Relaxed structures from a DFT study of Sn on Se's site in free-standing monolayer InSe

They can include metastable forms and reference structures, such as a clean host or a free molecule. Learned potentials proposed many of the starting structures, and made any amorphous part.

A slab (In72Se71Sn), relaxed in r2SCAN+rVV10:
144
Lattice="24.0428 0 0 -12.0214 20.8217 0 0 0 21" pbc="T T F"
Se 0.086 2.385 7.395
Se 9.928 19.634 7.371
Se 8.057 2.324 7.468
Se 12.049 2.316 7.488
Se 16.039 2.308 7.491
Se 20.038 2.292 7.458
Se 4.023 2.38 7.495
Se -1.977 5.766 7.513
Se 2.031 5.768 7.51
Se 6.054 5.828 7.456
Se 10.062 5.808 7.492
Se 14.064 5.797 7.516
Se 18.062 5.785 7.526
Se -0.004 9.24 7.514
Se 4.012 9.263 7.495
Se 8.047 9.288 7.492
Se 12.059 9.28 7.522
Se -2.031 12.711 7.532
Se 1.976 12.706 7.512
Se 5.997 12.721 7.486
Se 14.041 12.746 7.549
Se 10.039 12.751 7.511
Se -4.037 16.195 7.526
Se -0.038 16.179 7.511
Se 3.962 16.17 7.49
Se 7.974 16.173 7.459
Se 12.036 16.221 7.52
Se 1.965 19.65 7.488
Se 5.95 19.636 7.453
Se -10.012 19.715 7.457
Se -6.016 19.682 7.49
Se -2.025 19.664 7.51
Se -4.004 9.23 7.57
Se 16.052 9.264 7.554
Se -6.03 12.731 7.575
Se -8.045 16.231 7.58
In 23.959 0.05 8.555
In 4.017 0.069 8.737
In -1.953 3.416 8.716
In 6.06 3.514 8.725
In 5.972 17.333 8.742
In 9.972 17.356 8.711
In 7.961 20.794 8.714
In 8.002 0.028 8.774
In 12.003 0.007 8.771
In 10.049 3.487 8.756
In 14.046 3.473 8.773
In 18.056 3.452 8.761
In -3.963 6.899 8.821
In 0.037 6.921 8.786
In 4.034 6.939 8.755
In 16.064 6.938 8.81
In 8.049 6.967 8.755
In 12.058 6.957 8.784
In -5.992 10.409 8.845
In -1.99 10.398 8.813
In 2.002 10.39 8.788
In 6.019 10.411 8.766
In 10.043 10.433 8.783
In 14.049 10.427 8.821
In -8.022 13.91 8.847
In -4.012 13.89 8.82
In -0.02 13.868 8.794
In 3.987 13.86 8.772
In 7.998 13.874 8.76
In 12.029 13.907 8.802
In 1.97 17.34 8.772
In -6.012 17.392 8.805
In -2.027 17.353 8.791
In -10.046 17.455 8.785
In 3.973 20.808 8.752
In 2.036 3.491 8.906
In 23.59 0.185 11.302
In 3.997 0.153 11.515
In 22.251 3.062 11.493
In 18.069 3.434 11.545
In 6.128 3.546 11.5
In 10.075 3.49 11.54
In 4.062 6.939 11.536
In 8.071 6.98 11.54
In 6.022 10.409 11.55
In 7.988 13.859 11.544
In 5.951 17.31 11.529
In 9.929 17.31 11.49
In 3.946 20.803 11.536
In 7.884 20.753 11.507
In 7.977 0.039 11.564
In 11.986 0.006 11.556
In 14.058 3.47 11.557
In -3.897 6.788 11.609
In 0.058 6.864 11.568
In 16.086 6.93 11.596
In 12.071 6.959 11.569
In -5.973 10.386 11.631
In -1.988 10.375 11.595
In 1.998 10.365 11.575
In 10.051 10.44 11.567
In 14.058 10.433 11.607
In 3.977 13.846 11.557
In -4.019 13.892 11.604
In -0.026 13.859 11.58
In 12.031 13.922 11.588
In -8.042 13.951 11.634
In 1.958 17.335 11.557
In -6.044 17.412 11.585
In -2.043 17.355 11.577
In 13.902 17.532 11.587
In 1.913 3.393 11.743
Se -10.288 20.141 12.703
Se 20.062 2.23 12.783
Se 12.055 2.318 12.833
Se 16.052 2.287 12.82
Se 4.178 2.41 12.802
Se 8.081 2.351 12.823
Se -1.854 5.467 12.763
Se 2.092 5.816 12.849
Se 6.085 5.829 12.821
Se 10.061 5.802 12.821
Se 14.064 5.778 12.846
Se 4.034 9.251 12.83
Se 8.046 9.286 12.829
Se 1.979 12.69 12.841
Se 5.995 12.715 12.834
Se 10.018 12.761 12.838
Se -0.041 16.183 12.844
Se 3.959 16.164 12.823
Se 7.958 16.167 12.812
Se -8.116 16.342 12.845
Se 11.965 16.272 12.835
Se 5.919 19.614 12.819
Se 9.89 19.593 12.764
Se -6.086 19.731 12.833
Se -2.047 19.679 12.832
Se 1.954 19.651 12.829
Se 18.08 5.725 12.861
Se -3.96 9.151 12.857
Se 0.001 9.187 12.854
Se 16.049 9.243 12.885
Se 12.044 9.271 12.855
Se -6.029 12.742 12.876
Se -2.024 12.701 12.866
Se 14.014 12.757 12.889
Se -4.056 16.219 12.864
Sn 0.354 1.863 13.629

A slab (In72Se71Sn, net moment 2 μB), relaxed in r2SCAN+rVV10:
144
Lattice="24.0428 0 0 -12.0214 20.8217 0 0 0 21" pbc="T T F"
Se 4.007 2.333 7.743
Se 8.027 2.312 7.675
Se 12.027 2.308 7.661
Se 16.026 2.305 7.669
Se 20.03 2.292 7.694
Se -1.986 5.776 7.734
Se 2.021 5.775 7.743
Se 6.027 5.793 7.676
Se 10.034 5.79 7.662
Se 14.04 5.787 7.667
Se 18.049 5.781 7.692
Se -4 9.244 7.701
Se 0.003 9.234 7.715
Se 4.012 9.266 7.674
Se 8.028 9.265 7.661
Se 12.037 9.263 7.664
Se 16.041 9.257 7.681
Se -6.01 12.724 7.694
Se -2.008 12.715 7.692
Se 1.995 12.714 7.687
Se 6.009 12.732 7.661
Se 10.028 12.735 7.666
Se 14.034 12.734 7.681
Se -8.019 16.205 7.7
Se -4.018 16.196 7.692
Se -0.013 16.187 7.683
Se 3.995 16.188 7.676
Se 8.006 16.197 7.669
Se 12.028 16.209 7.691
Se -10.017 19.684 7.735
Se -6.027 19.677 7.715
Se -2.017 19.663 7.687
Se 1.992 19.657 7.677
Se 6 19.659 7.692
Se 9.997 19.67 7.692
Se 0.056 2.343 7.841
In 10.032 3.476 8.938
In 14.025 3.471 8.938
In 12.035 6.948 8.938
In 8.035 6.952 8.941
In 6.023 10.42 8.938
In 10.032 10.419 8.937
In 14.035 10.416 8.95
In 8.015 13.88 8.937
In 4.01 0.022 9.014
In 8.012 0.01 8.972
In 12.013 0.001 8.951
In 6.043 3.485 8.963
In 18.022 3.462 8.953
In 22.012 3.459 8.995
In -4 6.936 8.986
In 0.021 6.932 9.014
In 16.037 6.942 8.953
In 4.036 6.961 8.963
In -6.003 10.41 8.968
In -2 10.405 8.977
In 2.011 10.404 8.971
In -8.011 13.888 8.967
In -4.006 13.881 8.967
In -0.005 13.876 8.962
In 4.004 13.873 8.95
In 12.027 13.887 8.953
In -2.011 17.35 8.963
In 1.992 17.345 8.954
In 5.999 17.338 8.955
In 10.006 17.347 8.952
In -10.018 17.359 8.986
In -6.014 17.357 8.977
In 3.99 20.818 8.955
In 7.995 20.809 8.986
In 11.997 20.801 8.999
In 2.075 3.512 9.129
In 12.007 0 11.736
In 6.104 3.499 11.743
In 10.052 3.48 11.722
In 14.012 3.473 11.722
In 17.968 3.463 11.736
In 16.035 6.945 11.738
In 4.08 7.009 11.742
In 8.051 6.962 11.725
In 12.04 6.952 11.722
In 6.036 10.436 11.721
In 10.037 10.421 11.722
In 14.037 10.417 11.735
In -0.007 13.875 11.747
In 4 13.869 11.736
In 8.01 13.867 11.721
In 12.028 13.883 11.738
In -2.013 17.348 11.747
In 1.986 17.341 11.738
In 5.985 17.324 11.739
In 9.979 17.299 11.735
In 3.971 20.813 11.739
In 4.002 0.034 11.797
In 8.012 0.011 11.758
In 21.916 3.374 11.787
In -3.998 6.926 11.771
In 0.028 6.92 11.797
In -6.003 10.407 11.753
In -2.001 10.406 11.761
In 2.012 10.404 11.758
In -8.013 13.89 11.753
In -4.007 13.881 11.752
In -10.026 17.366 11.771
In -6.015 17.356 11.762
In 7.956 20.787 11.775
In 11.873 20.764 11.792
In 2.141 3.553 11.949
Se 8.084 2.324 13.03
Se 12.03 2.312 13.012
Se 15.981 2.302 13.02
Se -1.996 5.738 13.04
Se 6.063 5.814 13.017
Se 10.046 5.793 13
Se 14.03 5.784 13.004
Se 18.024 5.771 13.022
Se -4.004 9.247 13.039
Se 0.002 9.256 13.038
Se 4.052 9.311 13.03
Se 8.037 9.273 12.999
Se 12.033 9.261 13.005
Se 16.031 9.254 13.019
Se -6.011 12.724 13.026
Se -2.007 12.723 13.03
Se 1.998 12.723 13.02
Se 6.014 12.733 13.012
Se 10.021 12.728 13.003
Se 14.026 12.726 13.019
Se -8.019 16.2 13.039
Se -4.011 16.192 13.03
Se -0.012 16.188 13.021
Se 3.983 16.177 13.016
Se 7.981 16.158 13.019
Se 12.007 16.193 13.021
Se 5.949 19.629 13.025
Se -10.054 19.693 13.04
Se -6.009 19.666 13.039
Se -2.008 19.661 13.021
Se 1.976 19.652 13.016
Se 4.186 2.328 13.091
Se 19.901 2.271 13.067
Se 2.107 5.935 13.092
Se 9.912 19.566 13.069
Sn 0.058 2.346 13.339

A slab (In72Se71Sn), relaxed in r2SCAN+rVV10:
144
Lattice="24.0428 0 0 -12.0214 20.8217 0 0 0 21" pbc="T T F"
Se 8.012 2.307 7.794
Se 12.019 2.304 7.773
Se 16.025 2.307 7.791
Se 5.998 5.775 7.81
Se 10.013 5.78 7.766
Se 14.025 5.78 7.766
Se 18.04 5.777 7.811
Se -4.005 9.255 7.794
Se 4 9.254 7.792
Se 8.009 9.251 7.765
Se 12.02 9.252 7.755
Se 16.029 9.251 7.766
Se -6.006 12.726 7.773
Se -2.003 12.717 7.798
Se 1.998 12.717 7.796
Se 6.001 12.726 7.771
Se 10.015 12.725 7.764
Se 14.024 12.725 7.765
Se -8.011 16.195 7.793
Se -4.012 16.197 7.798
Se -0.003 16.193 7.793
Se 4.007 16.197 7.795
Se 8.007 16.194 7.79
Se 12.02 16.204 7.808
Se -2.012 19.663 7.797
Se 2.006 19.663 7.796
Se 6.028 19.675 7.846
Se 4.002 2.306 7.858
Se 20.038 2.307 7.857
Se -1.999 5.781 7.857
Se 1.994 5.782 7.857
Se -0.003 9.227 7.851
Se -10.015 19.668 7.852
Se -6.034 19.675 7.85
Se 10.011 19.668 7.851
Se -0.003 2.312 8.111
In 10.022 3.47 9.048
In 14.016 3.47 9.048
In 8.018 6.942 9.05
In 12.019 6.94 9.034
In 6.013 10.414 9.047
In 10.017 10.408 9.033
In 14.021 10.408 9.034
In 18.025 10.414 9.049
In 8.01 13.872 9.046
In 12.019 13.872 9.049
In 16.029 13.873 9.048
In 8.017 0.003 9.088
In 12.019 -0.002 9.064
In 16.021 0.003 9.086
In 20.044 0.004 9.147
In 6.025 3.465 9.094
In 18.012 3.465 9.09
In 16.02 6.943 9.052
In -4.014 6.955 9.091
In 4.011 6.955 9.092
In -2.013 10.411 9.088
In 2.008 10.411 9.087
In -4.01 13.879 9.065
In -0.002 13.88 9.07
In 4.005 13.879 9.063
In -10.008 17.337 9.09
In -6.014 17.343 9.087
In -2.005 17.349 9.071
In 2 17.349 9.069
In 6.01 17.342 9.085
In 10.004 17.335 9.086
In 3.992 0.004 9.151
In 2.087 3.517 9.222
In 21.953 3.517 9.225
In -0.003 6.924 9.152
In 12.019 20.72 9.214
In 10.043 3.474 11.832
In 13.995 3.473 11.832
In 12.019 6.945 11.819
In 8.034 6.951 11.833
In 16.005 6.951 11.835
In 6.027 10.43 11.83
In 10.021 10.406 11.818
In 14.017 10.406 11.819
In 18.011 10.431 11.833
In 4.004 13.88 11.849
In 8.002 13.853 11.83
In 12.019 13.855 11.833
In 16.036 13.853 11.832
In 4.004 -0.002 11.94
In 8.031 0.001 11.871
In 16.008 0.001 11.87
In 20.035 0 11.936
In 6.098 3.475 11.876
In 17.938 3.474 11.872
In -0.003 6.937 11.941
In 4.055 7.013 11.874
In 19.983 7.015 11.873
In -2.018 10.424 11.872
In 2.013 10.424 11.871
In -4.008 13.88 11.851
In -0.002 13.885 11.854
In -6.006 17.332 11.871
In -2.001 17.347 11.855
In 1.996 17.347 11.853
In 6.002 17.332 11.869
In 9.975 17.27 11.868
In 14.062 17.269 11.872
In -0.002 20.819 11.85
In 2.258 3.618 12.03
In 21.776 3.62 12.034
In 12.019 20.518 12.022
Sn -0.004 2.308 12.78
Se 12.019 2.31 13.124
Se 6.044 5.803 13.13
Se 10.03 5.787 13.107
Se 14.008 5.787 13.107
Se 17.996 5.801 13.129
Se -0.002 9.288 13.149
Se 4.042 9.317 13.15
Se 8.024 9.262 13.106
Se 12.019 9.252 13.098
Se 16.014 9.262 13.108
Se -6.012 12.724 13.125
Se -2.005 12.739 13.137
Se 2.001 12.739 13.136
Se 6.007 12.723 13.123
Se 10.013 12.708 13.105
Se 14.025 12.708 13.107
Se -7.98 16.129 13.15
Se 7.975 16.129 13.147
Se -3.995 16.186 13.137
Se -0.002 16.193 13.133
Se 3.991 16.186 13.134
Se 12.018 16.154 13.126
Se -5.983 19.646 13.15
Se 5.979 19.646 13.147
Se -1.992 19.655 13.137
Se 1.988 19.654 13.135
Se 4.183 2.304 13.242
Se 8.086 2.311 13.151
Se 15.951 2.311 13.15
Se 19.851 2.303 13.242
Se -2.09 5.944 13.245
Se 2.085 5.942 13.243
Se -4.046 9.317 13.151
Se -9.926 19.512 13.24
Se 9.92 19.512 13.238

A slab (In72Se71Sn, charge +1, net moment 1 μB), relaxed in r2SCAN+rVV10:
144
Lattice="24.0428 0 0 -12.0214 20.8217 0 0 0 21" pbc="T T F"
Se 4.099 2.287 7.698
Se 2.027 5.877 7.697
Se 8.074 2.301 7.758
Se 12.038 2.306 7.786
Se 16.011 2.301 7.794
Se 19.986 2.271 7.789
Se -1.993 5.847 7.769
Se 6.018 5.788 7.819
Se 10.036 5.788 7.771
Se 14.038 5.785 7.786
Se -4.008 9.278 7.794
Se 4.026 9.312 7.758
Se 8.027 9.268 7.771
Se 12.034 9.261 7.781
Se 16.038 9.257 7.792
Se -6.003 12.729 7.801
Se -1.999 12.727 7.802
Se 2.001 12.735 7.796
Se 6.012 12.742 7.786
Se 10.025 12.735 7.786
Se 14.032 12.731 7.792
Se -7.994 16.183 7.794
Se -4.002 16.197 7.802
Se 0.001 16.196 7.802
Se 4.005 16.201 7.806
Se 7.995 16.186 7.794
Se -9.958 19.642 7.768
Se 9.956 19.644 7.789
Se -1.995 19.658 7.796
Se 2.008 19.66 7.806
Se 18.053 5.775 7.85
Se 0.005 9.241 7.854
Se 12.024 16.217 7.851
Se -6.019 19.676 7.855
Se 6.026 19.674 7.879
Se 0.057 2.347 9.033
In 6.093 3.442 9.043
In 4.024 7.026 9.043
In 4.007 0.046 9.104
In 8.044 0.009 9.079
In 12.024 -0.001 9.076
In 16.005 0.003 9.103
In 17.978 3.449 9.096
In 10.049 3.481 9.057
In 14.017 3.478 9.071
In 21.71 3.67 9.145
In 0.04 6.918 9.104
In 12.031 6.948 9.056
In -4.004 6.998 9.093
In 8.047 6.959 9.052
In 16.019 6.953 9.077
In -6.016 10.422 9.078
In -2.009 10.427 9.091
In 2.026 10.432 9.079
In 6.036 10.432 9.057
In 10.029 10.415 9.056
In 14.03 10.414 9.066
In -8.007 13.871 9.078
In -4 13.885 9.081
In 0.002 13.886 9.081
In 4.007 13.883 9.076
In 8.017 13.87 9.071
In 12.028 13.866 9.077
In -9.967 17.327 9.093
In -5.999 17.339 9.09
In 1.999 17.349 9.086
In 6.001 17.329 9.103
In 9.972 17.316 9.096
In -1.998 17.35 9.081
In 12.03 20.438 9.144
In 20.041 0.003 9.16
In 2.512 3.764 9.162
Sn 0.008 2.317 11.746
In 6.101 3.453 11.84
In 10.045 3.482 11.842
In 4.038 7.027 11.84
In 8.05 6.961 11.833
In 12.027 6.95 11.843
In 6.035 10.428 11.842
In 10.029 10.411 11.843
In 3.985 0.037 11.904
In 8.036 0.012 11.864
In 15.989 -0.002 11.886
In 13.994 3.48 11.855
In 17.923 3.455 11.89
In 2.404 3.702 11.937
In 0.021 6.902 11.904
In -4.02 7.005 11.888
In 16.008 6.958 11.86
In -6.02 10.424 11.864
In -2.012 10.427 11.873
In 2.024 10.423 11.864
In 14.028 10.412 11.853
In 8.007 13.849 11.855
In -8.008 13.866 11.863
In -4.001 13.884 11.868
In -0.002 13.884 11.866
In 4.001 13.875 11.864
In 12.026 13.855 11.86
In -9.969 17.308 11.889
In -6.001 17.336 11.872
In -2.002 17.349 11.866
In 1.991 17.344 11.871
In 5.989 17.317 11.886
In 9.95 17.265 11.89
In -0.008 20.819 11.864
In 21.576 3.659 11.955
In 11.954 20.325 11.953
In 8.004 20.816 11.954
Se 12.017 2.312 13.138
Se 6.028 5.793 13.068
Se 10.031 5.791 13.123
Se 14.019 5.789 13.135
Se 18.024 5.79 13.121
Se 0.005 9.25 13.111
Se 4.042 9.308 13.15
Se 8.027 9.261 13.123
Se 12.027 9.257 13.125
Se 16.026 9.262 13.142
Se -6.006 12.727 13.145
Se 1.998 12.727 13.145
Se 6.008 12.721 13.138
Se 10.02 12.716 13.135
Se 14.031 12.719 13.142
Se -0.007 16.19 13.148
Se 12.022 16.184 13.121
Se 5.973 19.643 13.15
Se -6.012 19.671 13.111
Se -2.004 19.659 13.145
Se 8.078 2.317 13.15
Se 15.952 2.305 13.178
Se -4.02 9.295 13.17
Se -2.001 12.731 13.151
Se 7.969 16.132 13.178
Se -7.985 16.162 13.17
Se -4 16.193 13.151
Se 3.984 16.18 13.156
Se 1.979 19.652 13.156
Se 4.171 2.309 13.254
Se 19.854 2.28 13.303
Se -2.031 5.873 13.26
Se 2.082 5.928 13.254
Se 9.898 19.525 13.302
Se -9.954 19.597 13.259

A slab (In72Se71Sn, charge +1, net moment 1 μB), relaxed in r2SCAN+rVV10:
144
Lattice="24.0428 0 0 -12.0214 20.8217 0 0 0 21" pbc="T T F"
Se 0.022 2.472 7.482
Se -2.045 5.953 7.509
Se 2.052 5.972 7.459
Se 0.001 9.358 7.65
Se 4.102 2.228 7.654
Se 19.96 2.227 7.709
Se 8.046 2.301 7.741
Se 6.031 5.782 7.709
Se 10.03 5.779 7.742
Se 14.019 5.778 7.748
Se 18.014 5.78 7.715
Se -4.039 9.326 7.683
Se 4.045 9.335 7.679
Se 8.031 9.271 7.74
Se 16.016 9.268 7.747
Se -2.017 12.784 7.733
Se 2.019 12.787 7.731
Se 12.028 2.307 7.763
Se 16.013 2.301 7.755
Se 12.024 9.26 7.763
Se 10.034 12.746 7.801
Se 14.011 12.746 7.801
Se -6.035 12.772 7.767
Se 6.039 12.777 7.765
Se -4.032 16.225 7.791
Se 0.002 16.227 7.771
Se 4.036 16.228 7.796
Se -2.008 19.668 7.776
Se 2.016 19.669 7.783
Se 12.02 16.231 7.916
Se -8.066 16.251 7.874
Se 8.071 16.257 7.887
Se -6.045 19.67 7.851
Se 6.054 19.673 7.867
Se -10.094 19.722 7.959
Se 10.101 19.732 7.976
In -2.06 3.605 8.646
In 2.115 3.637 8.63
In 0.017 7.002 8.811
In -4.029 7.006 8.925
In 4.021 7.007 8.908
In 12.023 0 9.048
In 6.037 3.466 8.98
In 10.03 3.473 9.031
In 14.021 3.472 9.037
In 18.01 3.476 9.005
In 8.028 6.949 9
In 12.022 6.941 9.029
In 16.018 6.948 9.009
In -6.029 10.443 9.013
In 6.036 10.447 9.009
In 10.025 10.411 9.045
In 14.021 10.412 9.047
In -2.018 10.454 8.964
In 2.022 10.457 8.96
In -4.017 13.903 9.046
In 0.001 13.905 9.022
In 4.02 13.903 9.047
In 3.996 0.024 9.129
In 8.025 0.011 9.057
In 16.023 0.01 9.069
In 0.014 0.325 9.078
In 8.034 13.893 9.081
In 12.022 13.871 9.117
In 16.013 13.894 9.079
In -6.012 17.355 9.116
In -2.007 17.36 9.058
In 2.009 17.36 9.062
In 6.013 17.354 9.127
In 20.054 0.008 9.166
In 10.049 17.389 9.214
In 14.002 17.383 9.206
In 2.266 3.607 11.425
Sn 0.029 1.836 11.484
In 21.8 3.576 11.463
In 0.01 6.93 11.597
In -4.015 6.957 11.714
In 4.002 6.954 11.7
In -2.004 10.406 11.748
In 2.005 10.407 11.744
In 6.042 3.456 11.771
In 10.022 3.467 11.817
In 14.022 3.465 11.823
In 17.999 3.462 11.795
In 8.019 6.932 11.784
In 12.021 6.925 11.815
In 16.026 6.931 11.794
In 6.004 10.386 11.794
In 10.016 10.376 11.832
In 14.028 10.377 11.833
In 18.041 10.387 11.799
In -4 13.867 11.833
In 0 13.875 11.807
In 3.999 13.864 11.834
In -2.002 17.343 11.844
In 1.998 17.341 11.848
In -3.996 20.818 11.841
In -0.004 20.813 11.835
In 7.991 13.804 11.861
In 12.021 13.806 11.902
In 16.05 13.811 11.861
In -5.996 17.325 11.897
In 5.99 17.321 11.907
In -8.047 20.803 11.928
In 3.987 20.817 11.853
In 9.992 17.217 11.996
In 14.047 17.22 11.987
In 8.034 20.786 11.964
Se -1.964 5.735 12.894
Se 1.969 5.734 12.907
Se 3.948 2.38 13.035
Se 5.973 5.781 13.01
Se 18.066 5.785 13.036
Se -3.98 9.224 13.044
Se 0.001 9.186 12.961
Se 3.982 9.22 13.033
Se 8.009 2.321 13.101
Se 12.02 2.312 13.102
Se 16.032 2.319 13.115
Se 20.092 2.372 13.056
Se 10.006 5.779 13.087
Se 14.035 5.779 13.09
Se 7.995 9.225 13.085
Se 12.022 9.225 13.106
Se 16.049 9.228 13.088
Se -5.977 12.671 13.116
Se -1.99 12.687 13.075
Se 1.988 12.685 13.075
Se 5.975 12.666 13.117
Se 9.999 12.665 13.149
Se 14.045 12.668 13.149
Se -3.983 16.168 13.14
Se -0.003 16.173 13.111
Se 3.976 16.162 13.146
Se -5.995 19.668 13.141
Se -2.003 19.659 13.121
Se 1.991 19.657 13.126
In 11.988 20.498 13.088
Se -7.954 16.093 13.187
Se 7.95 16.084 13.19
Se 12.023 16.097 13.249
Se 5.974 19.658 13.164
Se -9.759 19.41 13.494
Se 9.726 19.383 13.541

A slab (In72Se71Sn, charge +1, net moment 1 μB), relaxed in r2SCAN+rVV10:
144
Lattice="24.0428 0 0 -12.0214 20.8217 0 0 0 21" pbc="T T F"
Se 4.061 2.305 7.781
Se 8.047 2.308 7.785
Se 12.035 2.306 7.791
Se 16.029 2.305 7.808
Se 2.023 5.834 7.78
Se 6.029 5.794 7.793
Se 10.036 5.788 7.781
Se 14.038 5.784 7.796
Se 18.042 5.783 7.828
Se -4.002 9.256 7.818
Se 0.002 9.253 7.835
Se 4.018 9.285 7.784
Se 8.028 9.266 7.78
Se 12.035 9.26 7.789
Se 16.039 9.256 7.805
Se -6.005 12.726 7.813
Se -2.004 12.722 7.816
Se 2 12.728 7.808
Se 6.01 12.738 7.788
Se 10.025 12.732 7.793
Se 14.034 12.728 7.803
Se -8.008 16.194 7.815
Se -4.009 16.195 7.815
Se -0.003 16.193 7.81
Se 4.003 16.196 7.812
Se 8.005 16.195 7.803
Se 12.026 16.2 7.824
Se -9.995 19.656 7.847
Se -6.011 19.667 7.833
Se -2.002 19.661 7.808
Se 2.003 19.661 7.813
Se 6.009 19.663 7.843
Se 9.992 19.658 7.845
Se 20.022 2.292 7.857
Se -1.995 5.805 7.858
Se 0.061 2.336 7.986
In 4.031 0.021 9.107
In 8.031 0.008 9.087
In 12.02 0.001 9.083
In 16.01 -0.001 9.1
In 6.065 3.48 9.06
In 10.042 3.479 9.062
In 14.021 3.474 9.073
In 17.997 3.477 9.1
In 22.011 3.49 9.07
In 2.161 3.56 9.088
In 12.032 6.948 9.065
In 16.022 6.949 9.084
In 0.036 6.954 9.112
In 4.043 6.983 9.059
In 8.043 6.956 9.058
In 20.018 6.966 9.111
In -6.011 10.417 9.089
In -2.005 10.419 9.101
In 2.019 10.423 9.088
In 6.031 10.427 9.06
In 10.031 10.414 9.064
In 14.03 10.413 9.076
In -8.009 13.876 9.088
In -4.004 13.883 9.093
In 0 13.883 9.09
In 4.008 13.879 9.082
In 8.016 13.873 9.069
In 12.027 13.869 9.081
In -6.005 17.345 9.099
In 1.997 17.347 9.09
In 6.002 17.334 9.099
In 10.005 17.315 9.094
In 14.039 17.322 9.106
In -2.003 17.35 9.09
In 7.991 20.801 9.138
In 12.024 20.763 9.078
In 6.123 3.492 11.846
In 10.051 3.482 11.847
In 4.085 7.034 11.844
In 8.053 6.962 11.843
In 6.039 10.435 11.845
In 10.032 10.411 11.849
In 4.011 0.022 11.892
In 8.025 0.008 11.874
In 12.01 -0.001 11.869
In 13.995 3.477 11.859
In 17.911 3.482 11.884
In 21.684 3.579 11.882
In 2.337 3.679 11.887
In 0.025 6.942 11.896
In 12.029 6.951 11.851
In 16.009 6.956 11.87
In 19.989 6.993 11.897
In -6.018 10.423 11.876
In -2.007 10.422 11.885
In 2.018 10.42 11.874
In 14.028 10.412 11.862
In 8.005 13.848 11.855
In -8.009 13.869 11.874
In -4.005 13.884 11.879
In -0.004 13.883 11.875
In 4.001 13.873 11.868
In 12.026 13.854 11.867
In 9.964 17.236 11.878
In -6.006 17.345 11.883
In -2.006 17.349 11.875
In 1.988 17.343 11.875
In 5.986 17.321 11.884
In 14.045 17.287 11.892
In 11.924 20.458 11.887
In 3.969 20.814 11.886
In 7.965 20.788 11.921
Sn 0.056 2.335 12.593
Se 12.02 2.312 13.147
Se 6.047 5.806 13.115
Se 10.035 5.791 13.129
Se 14.018 5.786 13.141
Se 0.004 9.258 13.15
Se 8.029 9.265 13.128
Se 12.028 9.257 13.136
Se 6.009 12.724 13.146
Se 10.017 12.716 13.138
Se 14.03 12.718 13.15
Se -6.012 19.67 13.146
Se 4.162 2.33 13.186
Se 8.077 2.319 13.152
Se 15.961 2.303 13.175
Se 19.879 2.289 13.216
Se -2.028 5.825 13.184
Se 18.01 5.79 13.16
Se 2.1 5.926 13.192
Se -4.016 9.283 13.179
Se 4.046 9.311 13.152
Se 16.027 9.261 13.151
Se -6.008 12.727 13.158
Se -2.004 12.729 13.16
Se 1.998 12.726 13.152
Se 7.97 16.136 13.171
Se -7.995 16.173 13.176
Se -4.006 16.195 13.159
Se -0.01 16.191 13.156
Se 3.984 16.179 13.156
Se 12.014 16.17 13.154
Se 9.91 19.526 13.22
Se -9.999 19.621 13.182
Se 5.963 19.637 13.17
Se -2.008 19.661 13.151
Se 1.978 19.653 13.157
